Relaxed structures from a DFT study of interstitial H in amorphous In-Ga-Zn oxide (In:Ga:Zn = 2:1:1)

They can include metastable forms and reference structures, such as a clean host or a free molecule. Learned potentials proposed many of the starting structures, and made any amorphous part.

A periodic cell (Ga18HIn36O99Zn18, charge +1), relaxed in HSE06:
172
Lattice="13.0015 0 0 0 13.0015 0 0 0 13.0015" pbc="T T T"
O 3.232 1.704 0.042
O 0.475 0.408 0.076
In 2.726 3.639 0.107
O 12.065 6.323 0.131
Zn 7.25 2.89 0.202
O 0.751 4.2 0.218
Ga 2.127 12.546 0.441
In 9.542 12.618 0.463
O 6.626 1.011 0.603
O 7.705 6.274 0.562
In 1.099 6.402 0.589
O 11.227 11.379 0.555
Ga 7.782 8.128 0.742
O 9.573 8.644 0.709
In 3.788 8.671 0.712
O 3.189 5.523 0.848
O 4.406 10.644 0.799
O 5.688 3.981 0.94
Ga 9.133 5.204 0.983
Zn 4.762 1.407 1.116
O 5.335 7.424 1.092
O 11.449 3.497 1.324
O 1.883 8.252 1.26
O 1.104 11.23 1.448
Ga 10.04 2.384 1.472
O 8.544 3.536 1.646
O 12.112 8.653 1.75
In 12.46 12.634 1.811
O 3.261 0 1.877
Ga 0.764 9.483 1.975
O 10.559 0.712 2.137
In 10.421 9.906 2.128
O 8.889 11.433 2.06
O 2.391 3.265 2.301
In 0.219 3.531 2.362
O 10.013 5.878 2.443
O 7.271 8.812 2.425
Zn 6.89 0.713 2.621
Ga 2.918 5.07 2.705
O 1.058 5.69 2.674
Zn 7.254 10.685 2.77
In 4.178 11.338 2.765
O 0.383 1.237 2.885
Zn 2.391 1.386 2.864
O 5.436 2.038 2.917
Zn 11.305 7.234 2.905
In 6.078 4.035 3.012
In 5.578 7.702 3.163
O 4.13 9.214 3.173
O 6.046 12.045 3.281
O 4.656 5.684 3.402
O 11.508 11.334 3.412
O 10.09 8.622 3.846
O 0.882 9.438 3.836
In 9.642 12.439 3.848
O 8.294 1.087 3.866
Ga 9.271 5.142 3.941
O 7.45 5.292 3.855
O 10.108 3.584 4.41
O 12.989 3.33 4.572
O 2.525 4.727 4.598
O 3.254 11.469 4.635
O 3.038 1.373 4.723
In 1.042 6.403 4.721
O 11.981 6.483 4.689
Zn 8.354 9.084 4.692
Ga 12.693 10.576 4.699
O 8.224 11.064 4.691
In 12.582 1.049 4.846
Zn 5.002 1.681 4.781
In 2.793 9.445 4.88
O 6.593 7.941 5.047
Ga 9.307 2.063 5.074
O 2.825 7.352 5.095
O 0.567 12.154 5.06
O 10.628 0.747 5.207
O 5.546 3.599 5.25
Zn 11.616 4.484 5.413
In 1.89 3.009 5.537
In 4.303 5.304 5.533
Zn 6.666 11.88 5.535
O 9.438 6.095 5.583
Zn 7.447 6.285 5.587
Ga 2.306 12.765 5.56
In 10.72 7.91 5.851
O 5.669 0.414 6.034
O 11.842 9.713 6.067
O 1.053 1.31 6.302
O 8.878 8.718 6.571
O 8.523 2.361 6.665
Zn 6.854 3.392 6.708
O 4.05 9.3 6.672
O 1.081 6.218 6.848
O 1.572 9.527 6.79
In 5.95 8.664 6.932
O 3.124 3.924 7.019
O 4.711 6.499 7.133
O 7.353 5.272 7.249
O 6.768 10.606 7.166
H 2.503 4.628 7.329
O 11.366 4.567 7.326
In 2.706 7.553 7.266
O 2.866 12.565 7.381
In 9.406 5.47 7.799
In 8.976 10.325 7.812
In 4.964 0.711 7.928
O 10.762 7.111 7.949
In 12.885 10.232 7.89
O 12.583 12.373 8.044
In 2.99 10.56 8.069
O 9.41 12.301 8.06
In 1.164 0.766 8.341
In 8.271 1.074 8.35
O 6.399 2.311 8.268
In 12.715 6.04 8.361
O 0.387 2.705 8.565
O 3.404 1.762 8.844
O 10.929 10.075 8.785
In 6.072 6.008 8.879
O 6.151 8.064 8.913
Ga 11.02 12.641 8.946
O 6.512 12.767 8.946
In 11.435 3.2 8.994
Ga 3.512 3.615 8.96
O 2.278 5.049 9.024
O 10.378 1.408 9.091
Ga 6.343 10.953 9.06
O 12.904 8.005 9.17
O 2.956 7.87 9.301
O 4.603 10.478 9.332
O 9.547 4.1 9.411
O 5.156 4.247 9.433
Ga 11.084 8.339 9.379
O 1.379 10.483 9.408
O 7.882 10.031 9.627
O 8.009 6.236 9.795
Ga 6.355 2.879 10.11
Zn 1.054 3.749 10.051
O 12.428 4.863 10.115
Zn 4.668 8.585 10.12
O 1.293 0.889 10.415
O 7.955 1.703 10.38
Zn 8.039 8.091 10.396
In 3.069 6.1 10.576
In 1.368 8.791 10.617
Ga 8.661 4.865 10.837
O 10.066 7.976 10.807
O 11.573 12.617 10.805
In 3.258 1.262 11.009
O 5.308 1.625 10.995
Zn 9.833 1.748 11.028
O 2.78 3.524 10.976
O 5.009 6.49 11.078
O 11.762 2.461 11.301
Ga 12.796 0.921 11.435
O 5.951 11.411 11.364
In 6.828 0.28 11.516
O 7.12 4.011 11.485
Zn 7.7 10.438 11.642
O 1.622 6.973 11.655
O 3.569 9.247 11.66
O 12.655 9.339 11.765
Zn 11.979 11.05 11.771
O 8.543 12.095 11.807
Ga 4.303 10.946 11.944
O 3.047 12.268 11.876
O 7.21 8.693 12.099
In 11.876 4.393 12.283
O 9.797 4.862 12.283
In 11.208 8.06 12.567
O 9.379 1.63 12.898
In 5.725 5.755 12.887

A periodic cell (Ga18HIn36O99Zn18, charge -1), relaxed in r2SCAN:
172
Lattice="13.0015 0 0 0 13.0015 0 0 0 13.0015" pbc="T T T"
O 0.495 0.491 0.037
Zn 7.283 2.812 0.097
In 2.655 3.582 0.136
O 12.074 6.353 0.094
O 0.678 4.159 0.256
Ga 2.187 12.669 0.373
In 9.521 12.683 0.448
O 7.659 6.258 0.517
In 1.131 6.397 0.537
O 11.226 11.427 0.52
O 6.636 0.921 0.565
O 9.524 8.687 0.699
O 4.425 10.719 0.745
O 5.689 3.834 0.793
O 3.186 5.498 0.784
Ga 7.721 8.108 0.752
In 3.824 8.725 0.816
Ga 9.107 5.234 0.978
Zn 4.772 1.434 1.09
O 5.342 7.411 1.169
O 1.851 8.29 1.154
O 1.105 11.274 1.319
O 11.329 3.592 1.354
Ga 9.959 2.439 1.533
O 8.431 3.599 1.706
O 12.099 8.699 1.687
In 12.503 12.675 1.803
O 3.247 0.012 1.876
Ga 0.769 9.54 1.907
O 10.564 0.753 2.073
In 10.425 9.97 2.116
O 8.88 11.483 2.066
O 2.346 3.209 2.254
In 0.156 3.542 2.361
O 9.967 5.983 2.412
O 7.233 8.792 2.426
Zn 6.908 0.641 2.605
O 1.045 5.662 2.608
Ga 2.906 4.938 2.707
O 0.353 1.364 2.812
O 5.497 1.975 2.843
Zn 7.293 10.633 2.793
In 4.187 11.36 2.77
In 6.292 3.939 2.868
Zn 11.282 7.312 2.866
Zn 2.394 1.404 2.964
O 4.068 9.188 3.095
O 4.651 5.24 3.189
In 5.598 7.609 3.289
O 6.1 11.99 3.321
O 11.568 11.382 3.4
O 0.912 9.531 3.749
O 8.352 1.143 3.792
O 7.342 5.594 3.754
O 10.091 8.698 3.836
In 9.732 12.501 3.848
Ga 9.159 5.334 3.924
O 9.945 3.716 4.347
O 3.231 1.154 4.62
O 12.904 3.472 4.634
O 2.475 4.762 4.632
In 0.944 6.281 4.648
O 11.899 6.538 4.644
Ga 12.861 10.692 4.743
O 3.458 11.383 4.724
In 12.702 1.233 4.84
Zn 5.036 1.72 4.762
H 4.755 6.975 4.771
Zn 8.434 9.21 4.793
O 8.337 11.165 4.76
O 0.686 12.344 4.822
In 2.78 9.425 4.907
Ga 9.316 2.126 5.04
O 10.713 0.884 5.15
O 5.939 3.507 5.065
O 6.785 8.194 5.155
Zn 11.448 4.57 5.363
In 4.457 5.012 5.375
O 2.318 7.507 5.424
Zn 6.725 11.932 5.513
Ga 2.434 12.744 5.505
O 9.398 6.211 5.582
Zn 7.39 6.413 5.625
In 10.761 7.994 5.841
O 5.874 0.516 6.037
O 11.869 9.809 6.035
O 1.226 1.454 6.226
In 1.522 3.555 6.229
O 1.496 10.333 6.485
O 8.64 2.376 6.695
Zn 6.964 3.375 6.679
O 3.614 3.462 6.668
O 8.994 8.8 6.66
O 0.943 5.642 6.755
O 3.917 9.074 6.774
In 5.919 8.784 6.958
O 4.754 6.18 7.133
O 7.372 5.28 7.221
O 6.752 10.697 7.216
O 11.237 4.565 7.288
In 2.833 7.002 7.373
O 3.005 12.641 7.388
In 4.944 0.734 7.845
In 9.375 5.534 7.829
In 8.988 10.391 7.88
In 12.908 10.375 7.85
O 10.787 7.148 7.953
In 2.996 10.551 7.992
O 12.639 12.522 8.036
O 9.461 12.351 8.09
In 1.283 0.871 8.237
O 0.483 2.915 8.242
In 8.267 1.077 8.332
O 6.417 2.353 8.251
In 12.643 6.014 8.315
Ga 3.775 3.686 8.454
O 2.511 5.022 8.79
O 11.003 10.156 8.83
O 3.434 1.855 8.854
In 11.471 3.22 8.941
In 6.102 6.006 8.874
O 6.14 8.065 8.902
Ga 11.075 12.703 8.972
O 6.475 12.812 8.999
O 10.427 1.456 9.094
O 12.973 7.97 9.07
Ga 6.302 10.988 9.156
O 2.978 7.725 9.302
O 4.57 10.42 9.327
Ga 11.171 8.397 9.379
O 1.414 10.404 9.36
O 9.59 4.124 9.456
O 5.172 4.265 9.489
O 8.067 6.282 9.746
O 7.878 10.059 9.665
Zn 1.215 3.742 9.869
Ga 6.381 2.902 10.097
O 12.525 4.8 10.061
Zn 4.644 8.501 10.153
O 1.233 1.252 10.327
O 7.98 1.691 10.36
Zn 8.048 8.128 10.379
In 3.135 5.867 10.611
In 1.432 8.697 10.584
Ga 8.674 4.918 10.84
O 10.087 8.005 10.767
O 11.65 12.626 10.804
In 3.283 1.381 10.933
O 5.34 1.687 11.034
Zn 9.795 1.9 11.026
O 2.745 3.716 11.061
O 5.037 6.519 11.1
O 11.695 2.492 11.3
O 5.94 11.364 11.303
Ga 12.792 0.992 11.422
O 7.174 4.011 11.435
In 6.806 0.256 11.468
O 1.602 6.834 11.554
O 3.534 9.22 11.671
O 12.648 9.315 11.656
Zn 7.717 10.429 11.709
O 3.015 12.307 11.741
Zn 12.041 11.052 11.777
O 8.552 12.091 11.786
Ga 4.247 10.943 11.873
O 7.188 8.689 12.086
In 11.873 4.421 12.257
O 9.798 4.908 12.291
In 11.187 8.098 12.573
O 9.267 1.748 12.915
O 3.209 1.632 12.991
In 5.595 5.724 12.965

A periodic cell (Ga18HIn36O99Zn18, charge -1), relaxed in HSE06:
172
Lattice="13.0015 0 0 0 13.0015 0 0 0 13.0015" pbc="T T T"
O 0.495 0.489 0.031
In 5.553 5.773 0.026
Zn 7.266 2.845 0.104
In 2.63 3.587 0.138
O 12.099 6.363 0.074
O 0.672 4.178 0.259
Ga 2.176 12.656 0.37
In 9.55 12.661 0.431
In 1.143 6.397 0.546
O 11.244 11.421 0.514
O 6.633 0.958 0.553
O 7.637 6.274 0.566
O 9.562 8.662 0.721
O 4.388 10.747 0.733
O 5.715 3.892 0.824
O 3.18 5.475 0.816
Ga 7.763 8.117 0.777
In 3.795 8.766 0.793
Ga 9.084 5.234 0.984
Zn 4.765 1.434 1.093
O 5.267 7.438 1.213
O 1.845 8.295 1.152
O 11.352 3.575 1.342
O 1.093 11.276 1.309
Ga 9.98 2.424 1.485
O 8.462 3.573 1.67
O 12.106 8.699 1.698
In 12.501 12.679 1.795
O 3.229 0.026 1.864
Ga 0.769 9.544 1.908
O 8.913 11.472 2.046
O 10.569 0.744 2.057
In 10.446 9.966 2.12
O 2.315 3.205 2.257
In 0.152 3.545 2.367
O 9.97 5.953 2.418
O 7.215 8.821 2.418
Zn 6.91 0.661 2.599
O 1.046 5.666 2.621
Ga 2.888 4.922 2.723
O 0.331 1.358 2.811
O 5.49 1.979 2.843
Zn 7.314 10.67 2.792
In 4.172 11.391 2.768
In 6.265 3.937 2.893
Zn 11.264 7.307 2.874
Zn 2.367 1.398 2.969
O 4.023 9.259 3.082
O 4.619 5.185 3.248
In 5.558 7.73 3.294
O 6.083 12.008 3.275
O 11.569 11.386 3.39
O 0.921 9.565 3.741
O 8.363 1.129 3.785
O 7.369 5.512 3.778
O 10.099 8.705 3.838
In 9.737 12.502 3.82
Ga 9.18 5.302 3.936
O 9.956 3.697 4.386
O 3.191 1.155 4.632
O 12.902 3.464 4.624
O 2.447 4.763 4.653
In 0.945 6.275 4.663
O 11.91 6.543 4.654
H 4.684 7.069 4.683
Ga 12.858 10.706 4.73
O 8.316 11.173 4.708
O 3.45 11.395 4.72
In 12.699 1.236 4.834
Zn 5.011 1.688 4.755
Zn 8.451 9.223 4.822
O 0.673 12.357 4.834
In 2.765 9.444 4.908
Ga 9.325 2.099 5.04
O 10.72 0.861 5.131
O 5.92 3.47 5.087
O 6.805 8.189 5.18
Zn 11.462 4.566 5.374
In 4.43 4.942 5.38
O 2.238 7.555 5.474
Zn 6.732 11.93 5.526
Ga 2.421 12.731 5.518
O 9.412 6.214 5.578
Zn 7.395 6.393 5.597
In 10.779 7.997 5.837
O 5.833 0.487 6.038
O 11.904 9.797 6.027
O 1.185 1.47 6.244
In 1.502 3.55 6.243
O 1.51 10.385 6.485
O 8.62 2.308 6.685
O 3.58 3.445 6.687
Zn 6.977 3.355 6.679
O 9.051 8.837 6.662
O 0.934 5.613 6.762
O 3.914 9.084 6.759
In 5.906 8.794 6.946
O 4.755 6.161 7.06
O 7.401 5.267 7.214
O 6.78 10.676 7.207
O 11.241 4.554 7.297
In 2.858 7.004 7.363
O 2.993 12.656 7.402
In 4.939 0.739 7.848
In 9.393 5.534 7.818
In 12.914 10.402 7.832
O 10.799 7.137 7.947
In 9.014 10.374 7.93
In 2.997 10.559 7.986
O 9.468 12.334 8.137
O 12.648 12.527 8.058
In 1.282 0.883 8.242
In 8.258 1.05 8.333
O 6.414 2.341 8.251
O 0.483 2.915 8.27
In 12.645 5.997 8.309
Ga 3.778 3.682 8.465
O 2.535 5.028 8.799
In 6.127 5.992 8.824
O 11.031 10.124 8.82
O 3.451 1.858 8.87
O 6.097 8.028 8.859
In 11.479 3.231 8.96
Ga 11.086 12.73 8.98
O 6.472 12.8 8.956
O 10.437 1.472 9.083
O 12.979 7.914 9.096
Ga 6.306 10.987 9.126
O 2.979 7.707 9.289
O 1.414 10.358 9.333
O 4.583 10.409 9.287
Ga 11.195 8.375 9.376
O 9.608 4.148 9.45
O 5.198 4.277 9.462
O 7.855 10.029 9.664
O 8.057 6.28 9.753
Zn 1.22 3.768 9.873
Ga 6.386 2.889 10.086
O 12.527 4.81 10.062
Zn 4.634 8.495 10.136
O 1.247 1.231 10.328
O 7.982 1.656 10.342
Zn 8.087 8.105 10.431
In 3.151 5.868 10.613
In 1.426 8.67 10.568
Ga 8.679 4.915 10.835
O 10.114 8.009 10.773
O 11.658 12.639 10.806
In 3.286 1.395 10.941
O 5.344 1.675 11.016
Zn 9.802 1.881 11.009
O 2.745 3.728 11.07
O 5.021 6.511 11.151
O 11.712 2.508 11.294
O 5.919 11.394 11.284
Ga 12.802 1.005 11.419
O 7.207 3.97 11.413
In 6.811 0.267 11.488
O 1.649 6.847 11.578
O 12.658 9.313 11.649
O 3.541 9.243 11.654
Zn 7.665 10.434 11.694
O 3.011 12.328 11.742
Zn 12.065 11.057 11.775
O 8.523 12.081 11.814
Ga 4.237 10.964 11.866
O 7.218 8.684 12.116
In 11.868 4.432 12.267
O 9.793 4.939 12.296
In 11.211 8.101 12.572
O 9.312 1.702 12.888
O 3.221 1.664 12.985

A periodic cell (Ga18HIn36O99Zn18, charge -1), relaxed in r2SCAN:
172
Lattice="13.0015 0 0 0 13.0015 0 0 0 13.0015" pbc="T T T"
O 0.489 0.443 0.049
O 3.206 1.684 0.05
O 12.17 6.358 0.02
In 2.844 3.683 0.133
Zn 7.193 2.867 0.169
O 0.83 4.281 0.306
In 1.273 6.436 0.268
Ga 2.179 12.648 0.419
In 9.607 12.611 0.422
O 7.747 6.261 0.468
O 11.301 11.377 0.546
O 6.655 0.968 0.574
Ga 7.807 8.11 0.706
O 9.579 8.7 0.665
In 3.869 8.664 0.776
O 4.484 10.653 0.779
O 5.645 3.984 0.873
Ga 9.156 5.197 0.969
Zn 4.767 1.334 1.104
O 5.401 7.357 1.081
O 1.87 8.287 1.063
O 11.439 3.501 1.273
Ga 10.031 2.389 1.448
O 1.159 11.254 1.401
O 8.5 3.534 1.626
O 12.136 8.645 1.691
O 3.284 0.017 1.891
Ga 0.784 9.498 1.906
In 12.534 12.653 1.85
O 8.939 11.44 2.041
O 10.601 0.725 2.105
In 10.468 9.889 2.155
O 2.467 3.413 2.28
In 0.2 3.522 2.385
O 10.011 5.928 2.415
H 0.937 5.998 2.445
O 7.31 8.798 2.401
Zn 6.949 0.691 2.589
Zn 7.302 10.673 2.717
O 0.44 1.387 2.823
O 5.504 2.014 2.833
In 4.198 11.321 2.759
Zn 2.49 1.533 2.922
In 6.181 4.016 2.917
Ga 2.909 5.233 2.857
O 0.081 5.722 2.862
Zn 11.46 7.138 2.893
O 4.136 9.079 3.108
In 5.671 7.566 3.158
O 6.101 12.021 3.261
O 11.595 11.323 3.414
O 4.692 5.584 3.478
O 7.373 5.551 3.707
O 10.09 8.573 3.811
O 0.924 9.423 3.756
In 9.748 12.437 3.845
O 8.34 1.055 3.859
Ga 9.188 5.306 3.928
O 9.964 3.682 4.353
O 3.24 1.169 4.605
Zn 8.34 9.06 4.609
Zn 5.072 1.641 4.729
O 12.879 3.401 4.746
O 2.372 4.721 4.674
O 8.306 11.054 4.678
O 3.43 11.343 4.672
Ga 12.901 10.623 4.769
O 0.705 12.294 4.796
In 12.72 1.184 4.852
In 0.893 6.319 4.85
O 11.856 6.546 4.947
In 2.809 9.358 4.883
Ga 9.344 2.082 5.039
O 6.606 7.988 5.036
O 10.726 0.827 5.145
O 5.865 3.49 5.085
O 2.541 7.361 5.345
Zn 11.426 4.545 5.418
In 4.333 4.868 5.533
Zn 6.761 11.929 5.452
Ga 2.446 12.744 5.465
O 9.317 6.162 5.603
Zn 7.318 6.267 5.626
In 10.646 8.012 5.87
O 5.895 0.488 6.028
O 11.804 9.811 6.03
O 1.235 1.378 6.26
In 1.437 3.499 6.327
O 1.466 10.181 6.444
O 8.8 8.788 6.559
O 8.649 2.369 6.683
Zn 6.949 3.316 6.678
O 3.979 9.094 6.704
O 3.506 3.433 6.822
O 0.997 5.696 6.898
In 5.988 8.789 6.881
O 4.823 6.244 7.018
O 7.351 5.198 7.25
O 6.741 10.73 7.168
O 11.248 4.582 7.348
O 3.029 12.578 7.327
In 2.878 6.991 7.398
In 4.959 0.685 7.843
In 12.888 10.327 7.832
In 8.939 10.405 7.778
In 9.345 5.495 7.863
In 3.015 10.505 7.938
O 10.673 7.191 7.99
O 9.437 12.361 8.023
O 12.613 12.475 8.001
In 1.3 0.777 8.258
In 8.279 1.089 8.341
O 6.415 2.313 8.254
O 0.534 2.892 8.306
In 12.563 6.116 8.331
Ga 3.717 3.603 8.636
O 6.244 8.075 8.79
O 10.926 10.214 8.784
O 3.456 1.745 8.884
O 2.625 5.112 8.869
In 6.108 6.007 8.86
O 12.909 8.127 8.949
Ga 11.053 12.642 8.946
In 11.5 3.209 8.978
O 6.498 12.807 9.019
O 10.444 1.427 9.097
Ga 6.321 10.988 9.13
O 3.018 7.861 9.238
O 4.595 10.426 9.293
O 1.431 10.493 9.309
Ga 11.102 8.474 9.379
O 9.58 4.06 9.477
O 5.204 4.235 9.503
O 7.895 10.066 9.621
O 8.102 6.245 9.746
Zn 1.208 3.91 9.866
O 12.5 4.862 10.043
Ga 6.387 2.881 10.114
Zn 4.722 8.539 10.079
O 1.264 0.969 10.323
Zn 8.043 8.117 10.322
O 7.982 1.726 10.375
In 1.439 8.78 10.489
In 3.227 5.95 10.686
O 10.078 8.045 10.787
O 11.599 12.614 10.807
Ga 8.702 4.89 10.864
O 5.216 6.628 10.851
In 3.255 1.357 10.982
Zn 9.848 1.854 11.001
O 2.701 3.535 10.98
O 5.342 1.691 11.086
O 11.806 2.501 11.25
O 1.466 6.868 11.276
O 5.956 11.362 11.317
Ga 12.813 0.937 11.406
In 6.827 0.26 11.474
O 7.145 4.054 11.496
O 12.667 9.332 11.611
O 3.58 9.204 11.656
Zn 7.74 10.418 11.666
Zn 12.051 11.056 11.775
O 8.558 12.08 11.782
O 3.07 12.296 11.834
Ga 4.285 10.923 11.911
O 7.217 8.679 12.057
In 11.957 4.401 12.278
O 9.863 4.87 12.285
In 11.24 8.093 12.56
In 5.736 5.754 12.736
O 3.462 5.642 12.822
O 9.4 1.638 12.861

A periodic cell (Ga18HIn36O99Zn18, charge -1), relaxed in HSE06:
172
Lattice="13.0015 0 0 0 13.0015 0 0 0 13.0015" pbc="T T T"
O 0.492 0.453 0.044
O 3.223 1.696 0.039
O 12.207 6.37 0.007
In 2.808 3.671 0.119
Zn 7.181 2.9 0.187
O 0.827 4.295 0.298
In 1.305 6.441 0.289
In 9.631 12.584 0.412
Ga 2.176 12.653 0.42
O 7.739 6.267 0.492
O 11.32 11.373 0.538
O 6.655 0.998 0.572
Ga 7.853 8.11 0.727
O 9.623 8.672 0.685
In 3.864 8.691 0.767
O 4.457 10.67 0.79
O 5.683 4.028 0.906
Ga 9.149 5.191 0.97
O 1.877 8.316 1.048
Zn 4.765 1.342 1.112
O 5.345 7.358 1.11
O 11.466 3.49 1.255
Ga 10.064 2.371 1.402
O 1.148 11.27 1.391
O 8.549 3.509 1.584
O 12.154 8.647 1.701
In 12.534 12.661 1.842
O 3.277 0.029 1.888
Ga 0.793 9.513 1.905
O 8.971 11.421 2.029
O 10.611 0.715 2.091
In 10.495 9.883 2.161
O 2.451 3.423 2.272
In 0.208 3.526 2.376
O 10 5.908 2.425
H 0.871 6 2.449
O 7.3 8.8 2.394
Zn 6.942 0.708 2.596
Zn 7.322 10.686 2.711
O 0.42 1.398 2.821
O 5.498 2.029 2.842
Ga 2.892 5.264 2.839
In 4.192 11.339 2.764
Zn 2.471 1.538 2.925
In 6.127 4.036 2.95
O 0.05 5.7 2.891
Zn 11.442 7.133 2.903
O 4.13 9.1 3.13
In 5.649 7.606 3.166
O 6.095 12.023 3.226
O 11.598 11.328 3.404
O 4.677 5.614 3.498
O 7.379 5.497 3.73
O 0.941 9.463 3.747
O 8.354 1.041 3.847
O 10.104 8.574 3.811
In 9.757 12.436 3.822
Ga 9.189 5.282 3.938
O 9.961 3.67 4.386
O 3.207 1.178 4.614
Zn 8.358 9.071 4.628
O 8.298 11.064 4.642
Zn 5.042 1.64 4.736
O 2.369 4.737 4.667
O 3.412 11.355 4.659
In 12.717 1.196 4.847
O 12.885 3.398 4.762
Ga 12.911 10.641 4.764
O 0.694 12.317 4.791
In 0.886 6.289 4.87
In 2.795 9.372 4.888
Ga 9.345 2.06 5.037
O 11.865 6.544 4.976
O 6.607 7.989 5.043
O 10.733 0.816 5.126
O 5.826 3.493 5.107
Zn 11.424 4.537 5.432
O 2.457 7.404 5.408
In 4.306 4.866 5.537
Zn 6.761 11.924 5.455
Ga 2.432 12.741 5.468
O 9.322 6.162 5.6
Zn 7.328 6.265 5.62
In 10.665 8.014 5.869
O 5.856 0.466 6.021
O 11.833 9.801 6.019
O 1.206 1.383 6.273
In 1.424 3.489 6.336
O 1.465 10.243 6.434
O 8.854 8.813 6.553
O 8.614 2.312 6.667
Zn 6.947 3.317 6.685
O 3.968 9.124 6.687
O 3.472 3.453 6.833
O 0.99 5.653 6.912
In 5.953 8.786 6.871
O 4.797 6.233 7.011
O 6.766 10.697 7.151
O 7.359 5.203 7.257
O 3.017 12.59 7.332
O 11.233 4.572 7.36
In 2.864 6.961 7.416
In 4.956 0.687 7.842
In 12.887 10.343 7.815
In 8.954 10.388 7.811
In 9.345 5.498 7.869
In 3.009 10.52 7.928
O 10.675 7.175 7.991
O 12.617 12.474 8.015
O 9.438 12.344 8.067
In 1.295 0.783 8.258
In 8.264 1.066 8.338
O 6.412 2.301 8.254
O 0.522 2.886 8.318
In 12.55 6.094 8.317
Ga 3.721 3.605 8.642
O 6.211 8.056 8.757
O 10.942 10.176 8.767
O 3.47 1.749 8.883
O 2.638 5.115 8.894
In 6.113 6.007 8.864
O 12.915 8.079 8.948
Ga 11.061 12.67 8.946
In 11.502 3.219 8.993
O 6.496 12.79 8.971
O 10.449 1.443 9.079
Ga 6.322 10.981 9.089
O 3.012 7.85 9.232
O 4.602 10.425 9.254
O 1.427 10.453 9.284
Ga 11.123 8.45 9.375
O 9.587 4.074 9.48
O 5.222 4.232 9.483
O 7.875 10.043 9.618
O 8.098 6.245 9.755
Zn 1.207 3.916 9.861
O 12.504 4.874 10.039
Ga 6.39 2.867 10.109
Zn 4.711 8.544 10.06
O 1.276 0.949 10.316
O 7.979 1.696 10.36
Zn 8.087 8.101 10.373
In 1.422 8.753 10.462
In 3.245 5.949 10.696
O 10.109 8.04 10.793
O 11.611 12.627 10.799
Ga 8.703 4.886 10.866
O 5.224 6.616 10.863
In 3.259 1.36 10.977
Zn 9.854 1.836 10.978
O 2.693 3.514 10.974
O 5.345 1.671 11.065
O 11.828 2.519 11.236
O 1.519 6.886 11.312
O 5.935 11.393 11.311
Ga 12.825 0.951 11.398
In 6.832 0.269 11.5
O 7.162 4.027 11.483
O 12.665 9.33 11.585
Zn 7.686 10.426 11.649
O 3.615 9.219 11.654
Zn 12.068 11.063 11.768
O 8.53 12.072 11.815
O 3.065 12.306 11.841
Ga 4.279 10.94 11.921
O 7.251 8.673 12.088
In 11.96 4.418 12.279
O 9.87 4.902 12.285
In 11.269 8.091 12.56
O 9.468 1.588 12.833
O 3.479 5.597 12.808
In 5.721 5.784 12.768
